Relaxed structures from a DFT study of these cases:
- an O vacancy with added NH near the interface of amorphous Al2O3 on amorphous InGaZnO4
- an O vacancy near the interface of amorphous Al2O3 on amorphous InGaZnO4

They can include metastable forms and reference structures, such as a clean host or a free molecule. Learned potentials proposed many of the starting structures, and made any amorphous part.

A periodic cell (Al52Ga20HIn20NO157Zn20, charge +2), relaxed in r2SCAN:
271
Lattice="11 0 0 0 11 0 0 0 25.6374" pbc="T T T"
O 7.593 9.495 0.244
Ga 8.304 3.776 0.33
O 0.298 9.937 0.272
In 2.594 3.966 0.494
O 5.706 7.196 0.646
Zn 6.98 0.276 0.679
Zn 3.576 0.542 0.685
Ga 5.711 5.318 1.081
O 8.974 5.351 1.119
In 3.588 7.516 1.09
In 9.429 9.101 1.068
O 5.895 3.258 1.178
In 10.956 6.166 1.19
O 1.408 7.732 1.161
O 3.858 5.391 1.341
O 3.129 2.219 1.632
O 9.104 2.675 1.61
O 3.36 9.822 1.604
Zn 0.003 2.921 1.651
O 0.452 1.002 1.767
Zn 1.485 9.648 1.866
O 0.936 4.498 2.201
O 5.848 0.295 2.354
O 8.814 10.635 2.452
Ga 5.798 2.129 2.556
O 9.655 7.573 2.575
O 6.403 5.581 2.876
Zn 8.46 5.842 2.974
Ga 10.386 0.328 3.08
O 4.293 7.711 3.105
Ga 2.858 2.031 3.416
Zn 8.843 2.903 3.494
O 0.409 9.753 3.522
In 4.297 9.89 3.486
O 7.155 2.113 3.824
O 1.035 6.74 3.774
O 4.603 2.707 3.875
Zn 4.98 4.711 3.953
Ga 1.344 4.891 3.978
Ga 10.733 8.023 4.02
In 7.387 10.911 4.092
O 2.945 0.379 4.165
O 9.354 4.553 4.28
Zn 2.863 7.152 4.282
In 6.031 7.328 4.296
O 1.67 3.014 4.367
O 10.104 1.48 4.487
O 6.035 9.388 4.473
O 3.207 5.219 4.567
O 7.936 6.905 4.998
Zn 1.632 10.233 5.024
O 2.967 8.856 5.166
Ga 5.764 2.415 5.441
O 8.775 10.019 5.436
O 6.166 4.239 5.531
Zn 0.107 2.94 5.615
O 10.687 8.149 5.848
O 6.597 0.862 5.896
O 0.836 4.855 5.901
In 8.232 4.995 5.951
O 5.098 6.86 6.162
In 2.796 3.998 6.319
In 9.77 0.504 6.438
O 4.176 2.284 6.549
In 8.648 8.227 6.591
Zn 0.26 6.47 6.711
O 0.812 10.722 6.724
O 9.761 2.569 7.045
In 3.856 8.276 6.961
Zn 2.752 0.91 7.075
O 1.52 2.448 7.131
Zn 5.637 5.409 7.384
O 9.38 6.29 7.372
O 4.098 10.413 7.37
O 1.756 7.585 7.598
In 6.323 10.802 7.618
O 7.417 4.414 7.811
O 7.013 8.809 7.8
Ga 0.774 9.18 7.763
O 3.985 4.506 7.951
O 8.418 0.369 8.089
Ga 4.519 2.745 8.413
O 6.118 1.805 8.545
In 8.109 2.53 8.466
O 10.117 8.998 8.612
In 0.275 2.947 8.738
Zn 8.545 5.509 9.008
O 4.143 8.295 9.103
O 3.348 1.24 9.265
O 5.917 6.09 9.311
O 1.923 9.696 9.26
Ga 3.828 10.218 9.251
Zn 2.259 7.483 9.548
O 9.496 3.81 9.598
In 6.278 8.128 9.632
O 10.82 1.132 9.681
O 5.651 10.363 9.845
In 9.249 10.845 9.918
O 1.787 3.701 9.957
Ga 10.042 7.851 10.116
Zn 1.389 0.227 10.183
O 4.719 3.341 10.242
O 8.344 7.071 10.206
Ga 4.776 5.179 10.422
O 0.516 6.811 10.35
Zn 6.096 1.312 10.494
O 8.046 1.515 10.564
Ga 3.027 2.495 10.809
O 3.215 6.274 10.823
O 9.834 9.363 11.274
In 1.293 5.12 11.465
In 9.258 2.892 11.581
O 2.03 1.157 11.672
Zn 7.55 6.312 11.917
Ga 4.157 7.541 11.917
O 5.839 8.438 11.923
O 3.29 9.291 11.855
O 5.014 1.179 12.062
O 5.534 5.827 12.065
O 3.085 3.731 12.239
Zn 5.016 10.295 12.244
O 0.06 3.565 12.257
O 8.348 4.64 12.369
O 9.964 1.223 12.919
Ga 0.851 1.336 13.046
Ga 9.776 8.921 13.066
O 8.256 7.787 13.178
Ga 2.164 9.275 13.308
N 3.883 3.512 13.428
O 0.561 8.244 13.353
Ga 5.366 2.216 13.524
Zn 4.325 5.377 13.568
O 0.861 5.513 13.558
O 3.472 7.163 13.555
Ga 6.64 8.462 13.742
O 7.104 2.671 13.786
Al 7.968 4.155 13.999
O 6.183 10.221 13.982
O 1.379 10.808 13.995
H 3.21 3.222 14.141
Al 0.168 3.965 14.051
O 1.2 2.564 14.332
Al 0.697 6.917 14.543
O 9.514 9.924 14.563
O 9.508 3.69 14.775
In 9.308 1.052 14.883
O 7.4 5.551 14.968
O 3.053 9.229 15.008
O 5.14 1.524 15.309
O 5.787 7.656 15.254
O 10.191 7.16 15.435
Al 3.644 7.551 15.384
Al 6.085 0.027 15.556
O 4.166 5.746 15.551
O 1.97 6.793 15.715
Al 1.942 10.445 15.72
O 3.067 3.457 15.984
Al 5.859 5.783 15.956
Al 8.621 6.49 16.017
Al 9.901 8.909 15.964
O 7.74 0.385 16.138
Al 1.424 2.53 16.137
O 0.652 4.289 16.061
Al 2.428 5.101 16.18
O 2.271 1.016 16.352
O 10.587 1.88 16.442
O 8.27 8.257 16.359
O 0.467 9.627 16.415
Al 4.588 2.773 16.51
Al 9.868 3.575 16.675
O 5.819 4.091 16.722
O 5.527 9.822 16.746
Al 6.59 8.335 16.921
O 8.92 5.116 17.095
O 8.137 2.755 17.217
O 3.952 7.719 17.31
O 6.725 6.469 17.363
Al 7.347 4.244 17.621
O 2.728 10.148 17.674
Al 7.889 1.117 17.775
O 2.501 5.266 17.928
Al 4.23 9.36 17.872
O 4.306 1.942 18.001
O 1.535 2.61 18.098
Al 0.978 9.575 18.147
Al 2.627 1.054 18.202
Al 2.774 6.92 18.413
O 10.305 3.517 18.511
O 1.388 7.941 18.611
O 6.488 0.531 18.663
O 9.341 0.787 18.724
Al 10.89 1.804 18.704
Al 1.162 4.327 18.723
O 6.789 8.568 18.697
O 10.227 9.095 18.67
O 0.9 0.232 18.849
O 0.099 5.745 18.916
Al 7.23 6.84 19.139
O 7.509 4.71 19.311
Al 9.457 5.04 19.287
O 8.952 6.828 19.347
Al 10.706 7.436 19.333
Al 5.125 1.502 19.537
O 4.577 9.349 19.648
Al 9.489 10.314 19.706
Al 6.399 9.987 19.838
O 3.34 0.857 19.931
O 3.501 6.755 20.006
O 5.985 6.393 20.318
O 1.889 4.269 20.401
O 0.457 1.945 20.478
O 6.02 2.802 20.473
O 8.004 10.221 20.554
Al 0.995 0.223 20.754
Al 6.182 4.627 20.793
Al 4.887 7.762 20.787
O 5.587 0.351 20.916
O 2.044 9.752 20.853
O 9.8 4.704 20.995
Al 3.751 10.42 21.005
Al 2.98 5.489 21.115
O 0.116 7.463 21.057
O 10.451 10.426 21.129
Al 1.317 3.01 21.529
O 6.252 8.771 21.461
O 4.415 4.577 21.64
Al 6.633 1.661 21.849
Al 1.664 8.192 21.81
Al 0.092 5.783 21.88
O 3.651 8.343 22.015
O 1.872 6.32 22.207
Al 7.617 9.629 22.177
O 8.291 2.356 22.279
O 7.206 4.879 22.304
Al 8.88 4.208 22.434
O 2.725 2.476 22.52
O 1.032 0.504 22.557
O 0.487 4.013 22.684
O 3.885 10.951 22.792
Al 4.178 3.383 22.93
Al 10.629 10.275 22.911
O 7.01 0.114 23.038
O 9.088 9.096 23.023
O 5.637 2.405 23.144
O 9.805 5.946 23.138
Al 2.499 0.882 23.338
O 0.787 8.891 23.306
O 5.042 6.484 23.537
Al 4.162 7.953 23.648
Al 6.588 5.791 23.706
Al 9.296 7.479 23.792
Al 5.37 10.859 23.77
Al 8.736 1.744 23.901
O 10.03 0.556 24.22
O 9.336 3.559 24.232
O 7.592 7.19 24.204
O 5.382 9.151 24.269
Al 0.115 3.97 24.37
O 4.091 3.51 24.694
O 2.846 8.063 24.783
O 2.168 0.552 24.992
Al 5.74 2.671 25.03
Al 1.065 8.417 25.04
O 6.708 4.635 25.09
O 7.525 1.973 25.197
O 1.013 5.185 25.246
Al 6.577 8.245 25.218
O 5.221 0.84 25.254
O 10.287 7.684 25.257
O 0.619 2.607 25.369
Al 0.471 0.77 25.533

A periodic cell (Al52Ga20HIn20NO157Zn20, charge +2), relaxed in r2SCAN:
271
Lattice="11 0 0 0 11 0 0 0 25.6374" pbc="T T T"
O 7.578 9.48 0.233
O 0.284 9.913 0.246
Ga 8.299 3.754 0.298
In 2.584 3.953 0.505
Zn 6.95 0.248 0.702
Zn 3.553 0.542 0.692
O 5.712 7.181 0.672
Ga 5.697 5.297 1.087
O 8.976 5.322 1.104
In 3.585 7.513 1.091
O 1.399 7.72 1.149
In 9.416 9.092 1.055
O 5.854 3.234 1.183
In 10.961 6.144 1.179
O 3.845 5.383 1.347
O 9.102 2.704 1.623
Zn 0.014 2.892 1.645
O 3.348 9.819 1.617
O 0.407 0.968 1.746
O 3.09 2.204 1.659
Zn 1.469 9.643 1.847
O 0.937 4.478 2.195
O 5.834 0.3 2.381
O 9.638 7.546 2.542
O 8.785 10.622 2.454
Ga 5.793 2.135 2.587
O 6.395 5.552 2.885
Zn 8.445 5.824 2.956
Ga 10.362 0.306 3.09
O 4.297 7.697 3.105
Ga 2.84 2.031 3.453
Zn 8.857 2.883 3.521
O 0.393 9.733 3.501
In 4.269 9.884 3.511
O 1.035 6.716 3.732
O 7.152 2.13 3.847
O 4.591 2.708 3.908
Zn 4.963 4.715 3.968
Ga 1.329 4.875 3.99
Ga 10.723 7.99 3.98
In 7.362 10.931 4.121
O 2.922 0.38 4.205
O 9.366 4.564 4.253
Zn 2.856 7.129 4.264
In 6.034 7.327 4.298
O 1.627 3.013 4.376
O 10.102 1.479 4.486
O 6.021 9.39 4.486
O 3.195 5.202 4.603
O 7.929 6.898 5.01
Zn 1.592 10.2 5.032
O 2.942 8.837 5.132
Ga 5.711 2.44 5.505
O 8.755 10.071 5.463
O 6.153 4.263 5.567
Zn 0.133 2.947 5.668
O 10.646 8.142 5.787
O 6.568 0.902 5.936
O 0.843 4.91 5.928
In 8.312 5 5.963
O 5.057 6.826 6.14
In 2.788 4.08 6.423
In 9.751 0.557 6.468
O 4.143 2.375 6.618
In 8.652 8.252 6.582
Zn 0.282 6.546 6.736
O 0.81 10.77 6.722
In 3.856 8.288 6.934
O 9.716 2.647 7.027
Zn 2.736 0.934 7.069
O 1.503 2.535 7.189
Zn 5.678 5.376 7.325
O 4.13 10.392 7.301
O 9.399 6.308 7.395
O 1.726 7.692 7.605
In 6.336 10.813 7.643
O 7.432 4.441 7.793
O 7.022 8.811 7.779
Ga 0.785 9.303 7.866
O 8.418 0.42 8.125
O 4.015 4.538 8.106
In 8.073 2.548 8.512
O 6.066 1.872 8.649
Ga 4.392 2.68 8.574
O 10.089 9.065 8.608
In 0.224 3.049 8.783
Zn 8.547 5.517 9.024
O 3.303 1.146 9.105
O 4.162 8.316 9.058
O 5.904 6.117 9.212
Ga 3.849 10.219 9.204
O 1.92 9.762 9.335
O 10.923 1.141 9.573
O 9.422 3.816 9.645
Zn 2.201 7.638 9.576
In 6.294 8.152 9.63
O 5.682 10.362 9.789
O 1.66 3.917 10.002
In 9.344 10.916 9.963
Zn 1.626 0.52 10.107
Ga 4.563 5.258 10.13
Ga 9.951 7.917 10.113
O 8.285 7.075 10.203
O 0.445 6.928 10.345
O 4.487 3.396 10.389
Zn 6.117 1.22 10.53
O 8.059 1.499 10.575
O 3.147 6.397 10.714
Ga 2.831 3.018 11.192
O 9.737 9.369 11.292
In 1.124 5.338 11.568
O 2.166 1.403 11.697
In 9.2 2.826 11.705
O 3.372 9.328 11.794
O 5.411 5.869 11.883
Zn 7.523 6.283 11.931
Ga 4.204 7.494 11.898
O 5.896 8.425 11.945
O 5.215 1.143 12.191
O 10.964 3.647 12.259
O 8.178 4.562 12.366
Zn 5.007 10.264 12.362
O 2.798 4.287 12.523
O 10.107 1.064 12.779
Ga 0.935 1.253 13.043
Ga 9.798 8.932 13.089
O 8.304 7.735 13.201
Zn 4.357 4.958 13.313
Ga 2.288 9.116 13.299
O 0.56 8.273 13.387
O 3.317 7.312 13.474
Ga 5.918 1.977 13.616
O 0.541 5.622 13.602
O 7.777 2.189 13.742
Ga 6.704 8.429 13.768
N 5.846 3.849 13.89
O 1.539 10.744 13.904
Al 7.809 4.093 14.021
Al 0.085 3.994 14.064
O 6.248 10.182 14.053
O 1.051 2.526 14.315
Al 0.657 6.98 14.621
O 9.491 9.919 14.587
In 9.297 1.048 14.788
O 9.451 3.808 14.825
H 5.604 3.832 14.877
O 7.471 5.584 15.05
O 3.123 9.217 15.066
O 5.758 7.623 15.236
O 4.158 5.689 15.323
Al 3.66 7.502 15.304
O 5.329 1.46 15.361
O 10.233 7.237 15.602
Al 1.969 10.431 15.65
O 1.997 6.761 15.697
Al 6.181 10.926 15.662
O 3.088 3.397 15.85
Al 5.84 5.788 15.872
Al 8.679 6.485 16.04
Al 1.421 2.512 16.08
O 0.68 4.267 16.052
Al 2.466 5.046 16.077
Al 9.853 8.973 16.057
O 7.824 0.3 16.218
O 2.273 0.993 16.313
O 10.545 1.873 16.422
O 8.216 8.235 16.367
O 0.484 9.665 16.37
Al 4.57 2.712 16.46
Al 9.827 3.566 16.655
O 5.749 4.094 16.729
O 5.54 9.753 16.802
Al 6.557 8.25 16.959
O 8.081 2.795 17.222
O 8.936 5.14 17.189
O 3.962 7.655 17.28
O 6.645 6.406 17.395
Al 7.289 4.309 17.61
O 2.739 10.145 17.689
Al 7.902 1.141 17.779
O 2.521 5.213 17.849
Al 4.203 9.298 17.859
O 4.294 1.91 17.966
O 1.54 2.574 18.06
Al 0.993 9.576 18.086
Al 2.627 1.031 18.168
Al 2.748 6.872 18.342
O 10.321 3.503 18.488
Al 1.172 4.294 18.649
O 1.376 7.932 18.555
O 10.196 9.091 18.567
O 6.493 0.532 18.661
O 9.338 0.805 18.748
Al 10.895 1.787 18.673
O 6.781 8.512 18.732
O 0.889 0.205 18.833
O 0.125 5.731 18.916
Al 9.454 5.026 19.225
Al 7.214 6.787 19.164
O 7.472 4.728 19.323
O 8.956 6.821 19.342
Al 10.701 7.433 19.268
Al 5.122 1.5 19.504
O 4.566 9.334 19.64
Al 9.483 10.298 19.667
Al 6.394 9.969 19.814
O 3.328 0.873 19.915
O 3.473 6.735 19.951
O 1.89 4.234 20.349
O 5.962 6.383 20.359
O 0.454 1.913 20.46
O 5.993 2.794 20.47
O 8.003 10.192 20.537
Al 0.996 0.193 20.728
Al 6.158 4.615 20.797
Al 4.859 7.758 20.759
O 5.571 0.342 20.897
O 2.075 9.742 20.853
O 9.771 4.689 20.954
O 0.123 7.459 21.004
Al 3.766 10.456 20.97
Al 2.966 5.465 21.058
O 10.465 10.355 21.087
Al 1.314 2.991 21.492
O 6.216 8.775 21.47
O 4.386 4.569 21.645
Al 6.604 1.651 21.838
Al 0.058 5.754 21.833
Al 1.683 8.181 21.791
O 3.626 8.241 22.021
O 1.828 6.284 22.143
Al 7.6 9.615 22.16
O 8.27 2.332 22.262
O 7.191 4.85 22.308
Al 8.863 4.174 22.402
O 1.016 0.465 22.541
O 2.705 2.453 22.514
O 0.461 3.986 22.646
O 3.877 10.923 22.78
Al 4.153 3.369 22.933
Al 10.618 10.24 22.881
O 6.996 0.102 23.032
O 9.074 9.074 23.002
O 5.618 2.393 23.145
O 9.79 5.939 23.096
Al 2.482 0.852 23.323
O 0.775 8.85 23.282
O 5.03 6.433 23.614
Al 6.587 5.758 23.716
Al 4.157 7.907 23.652
Al 9.286 7.46 23.778
Al 5.357 10.827 23.768
Al 8.706 1.708 23.882
O 10.009 0.527 24.194
O 9.323 3.539 24.207
O 7.587 7.162 24.207
Al 0.109 3.937 24.341
O 5.369 9.119 24.268
O 4.068 3.481 24.7
O 2.835 8.041 24.779
O 2.156 0.532 24.982
Al 5.719 2.644 25.035
Al 1.053 8.392 25.025
O 6.703 4.607 25.103
O 7.517 1.956 25.202
O 1.003 5.153 25.225
O 10.276 7.659 25.244
Al 6.567 8.217 25.218
O 5.208 0.81 25.256
O 0.593 2.578 25.352
Al 0.449 0.744 25.509

A periodic cell (Al52Ga20HIn20NO157Zn20, charge +3, net moment 1 μB), relaxed in r2SCAN:
271
Lattice="11 0 0 0 11 0 0 0 25.6374" pbc="T T T"
Ga 8.269 3.72 0.114
O 7.585 9.472 0.214
O 0.276 9.895 0.227
In 2.602 3.968 0.517
Zn 6.812 0.14 0.738
Zn 3.509 0.545 0.689
O 5.728 7.188 0.67
Ga 5.701 5.3 1.107
In 3.609 7.536 1.08
O 1.422 7.718 1.124
In 9.418 9.083 1.071
O 5.81 3.207 1.176
O 9.006 5.191 1.174
In 0.023 6.134 1.214
O 3.852 5.404 1.335
Zn 0.086 2.861 1.625
O 9.125 2.985 1.635
O 3.352 9.813 1.605
O 0.268 0.948 1.71
O 3.018 2.195 1.658
Zn 1.475 9.634 1.823
O 0.956 4.45 2.203
O 5.773 0.281 2.382
O 9.662 7.485 2.518
O 8.79 10.558 2.52
Ga 5.838 2.113 2.59
O 6.415 5.539 2.885
Zn 8.446 5.818 3.043
O 4.337 7.702 3.099
Ga 10.369 0.257 3.151
Ga 2.878 2.016 3.47
O 0.418 9.693 3.483
In 4.293 9.879 3.507
Zn 8.913 2.85 3.6
O 1.083 6.684 3.67
O 7.23 2.04 3.787
O 4.635 2.672 3.911
Zn 5.009 4.695 4.003
Ga 1.359 4.846 3.998
Ga 10.761 7.937 3.957
O 2.924 0.352 4.194
In 7.419 10.91 4.213
O 9.389 4.546 4.282
Zn 2.898 7.107 4.256
In 6.06 7.335 4.32
O 1.655 2.988 4.386
O 10.121 1.445 4.53
O 6.045 9.398 4.505
O 3.226 5.179 4.599
O 7.962 6.885 5.004
Zn 1.611 10.147 5.025
O 2.982 8.81 5.136
Ga 5.702 2.412 5.55
O 6.189 4.212 5.563
O 8.802 10.088 5.59
Zn 0.149 2.894 5.678
O 10.692 8.094 5.747
O 0.857 4.884 5.911
O 6.634 0.927 5.991
In 8.316 4.979 5.985
O 5.085 6.785 6.14
In 2.793 4.065 6.418
O 4.12 2.345 6.606
In 8.73 8.233 6.639
In 9.807 0.511 6.673
Zn 0.313 6.518 6.737
O 0.886 10.733 6.734
In 3.91 8.266 6.939
Zn 2.737 0.883 7.066
O 9.724 2.617 7.066
O 1.516 2.527 7.202
Zn 5.687 5.346 7.346
O 4.189 10.362 7.331
O 9.43 6.257 7.382
O 1.791 7.631 7.593
In 6.385 10.803 7.7
O 7.442 4.416 7.815
O 7.023 8.786 7.771
Ga 0.842 9.241 7.859
O 4.015 4.503 8.125
O 8.432 0.39 8.323
In 8.058 2.539 8.531
O 10.13 8.909 8.463
O 6.03 1.861 8.627
Ga 4.351 2.646 8.566
In 0.24 3.047 8.779
Zn 8.562 5.509 9.015
O 3.297 1.11 9.092
O 4.2 8.268 9.068
Ga 3.863 10.162 9.228
O 5.925 6.069 9.256
O 1.941 9.71 9.344
O 10.927 1.076 9.416
Zn 2.215 7.558 9.567
In 6.321 8.113 9.611
O 9.47 3.837 9.67
O 5.662 10.359 9.893
Zn 1.623 0.508 10.032
Ga 9.973 7.902 10.032
O 1.635 3.915 10.057
Ga 4.567 5.207 10.124
O 8.3 7.059 10.184
In 9.339 0.12 10.317
O 4.46 3.345 10.419
O 0.449 6.888 10.361
Zn 6.008 1.32 10.523
O 7.93 1.699 10.618
O 3.166 6.336 10.734
Ga 2.806 3.014 11.24
O 9.74 9.309 11.24
In 1.113 5.311 11.616
O 2.13 1.379 11.666
In 9.189 2.965 11.669
O 3.427 9.29 11.755
O 5.43 5.797 11.911
Zn 7.536 6.315 11.911
Ga 4.224 7.458 11.879
O 5.938 8.345 11.95
O 5.221 1.13 12.24
Zn 5.11 10.228 12.217
O 9.985 0.875 12.353
O 0.059 3.429 12.364
O 8.241 4.635 12.465
O 2.732 4.205 12.651
Ga 0.762 1.193 12.855
Ga 9.824 8.877 13.035
O 8.342 7.709 13.207
Ga 2.299 9.104 13.227
Zn 4.331 4.942 13.338
O 3.321 7.288 13.446
O 0.579 8.234 13.356
Ga 6.004 1.986 13.595
O 0.288 5.586 13.562
O 7.865 2.255 13.775
N 5.931 3.89 13.792
Ga 6.74 8.399 13.763
O 1.518 10.741 13.775
O 6.367 10.17 14.012
Al 0.032 3.908 14.116
Al 7.877 4.16 14.114
O 0.276 2.027 14.443
O 9.522 9.901 14.534
Al 0.621 6.932 14.573
In 9.322 0.982 14.665
O 9.442 3.876 15.031
O 3.092 9.228 15.013
H 3.022 2.588 15.143
O 7.515 5.662 15.055
O 5.764 7.626 15.223
O 5.486 1.434 15.336
O 4.186 5.699 15.294
Al 3.635 7.512 15.263
O 3.506 3.362 15.466
Al 1.956 10.483 15.528
O 1.993 6.676 15.598
Al 6.284 10.873 15.624
O 1.039 4.038 15.67
O 10.274 7.261 15.656
Al 5.874 5.806 15.809
Al 2.572 4.974 15.935
O 2.242 1.119 16.137
Al 8.72 6.507 16.07
Al 9.86 9.005 16.067
O 7.901 0.306 16.227
Al 0.962 2.299 16.153
O 0.478 9.78 16.317
Al 4.859 2.707 16.41
O 8.217 8.247 16.366
O 10.325 1.859 16.712
O 5.808 4.16 16.666
Al 9.493 3.472 16.834
O 5.555 9.752 16.764
Al 6.551 8.24 16.961
O 3.915 7.693 17.218
O 8.866 5.157 17.259
O 7.89 2.824 17.402
O 6.606 6.409 17.42
O 2.752 10.272 17.578
Al 7.192 4.447 17.716
O 2.524 5.155 17.72
Al 7.882 1.113 17.816
Al 4.175 9.339 17.797
O 4.305 1.999 17.884
O 1.485 2.59 17.991
Al 1.003 9.639 18.022
Al 2.642 1.109 18.105
Al 2.719 6.846 18.253
O 10.284 3.546 18.525
O 1.397 7.985 18.453
O 10.198 9.124 18.485
O 6.439 0.517 18.635
Al 1.179 4.311 18.639
Al 10.818 1.798 18.72
O 6.765 8.534 18.729
O 0.882 0.244 18.808
O 0.148 5.767 18.822
O 9.27 0.816 18.854
Al 9.473 5.098 19.248
Al 7.221 6.839 19.212
Al 10.739 7.469 19.219
O 8.974 6.879 19.331
O 7.448 4.827 19.405
Al 5.11 1.54 19.454
O 4.533 9.377 19.595
Al 9.461 10.258 19.659
O 3.369 0.92 19.829
Al 6.365 9.987 19.81
O 3.442 6.724 19.875
O 1.902 4.234 20.31
O 5.961 2.862 20.405
O 5.936 6.452 20.389
O 0.447 1.927 20.46
O 7.983 10.154 20.526
Al 0.957 0.198 20.722
Al 4.801 7.798 20.715
Al 6.131 4.684 20.822
O 2.079 9.786 20.825
O 5.586 0.407 20.9
O 0.162 7.489 20.935
Al 3.751 10.512 20.929
O 9.788 4.712 20.951
Al 2.952 5.489 21.042
O 10.452 10.332 21.064
Al 1.3 3.021 21.484
O 6.141 8.846 21.463
O 4.371 4.59 21.646
Al 6.563 1.759 21.754
Al 0.068 5.811 21.818
Al 1.672 8.18 21.759
O 3.592 8.23 21.989
O 1.836 6.285 22.142
Al 7.584 9.588 22.144
O 8.231 2.321 22.251
O 7.185 4.853 22.311
Al 8.876 4.181 22.409
O 0.985 0.45 22.536
O 2.691 2.443 22.482
O 0.467 4.01 22.641
O 3.864 10.937 22.747
Al 4.123 3.375 22.922
Al 10.604 10.203 22.859
O 9.809 6.011 23.049
O 9.052 9.055 22.977
O 7.076 0.116 23.086
O 5.589 2.38 23.122
Al 2.453 0.848 23.311
O 0.757 8.825 23.266
O 5.035 6.456 23.61
Al 4.149 7.92 23.621
Al 6.58 5.765 23.714
Al 5.347 10.844 23.731
Al 8.448 1.358 23.762
Al 9.291 7.47 23.785
O 9.93 0.443 24.148
O 9.303 3.703 24.173
O 7.595 7.15 24.215
O 5.385 9.134 24.225
Al 0.086 3.934 24.33
O 4.046 3.463 24.687
O 2.846 8.071 24.762
O 2.118 0.537 24.97
Al 5.679 2.628 25.042
Al 1.056 8.38 25.01
O 6.672 4.617 25.106
O 5.186 0.798 25.235
O 7.509 1.951 25.181
O 1.007 5.118 25.244
Al 6.562 8.214 25.196
O 0.495 2.537 25.313
O 10.263 7.633 25.268
Al 0.383 0.721 25.467
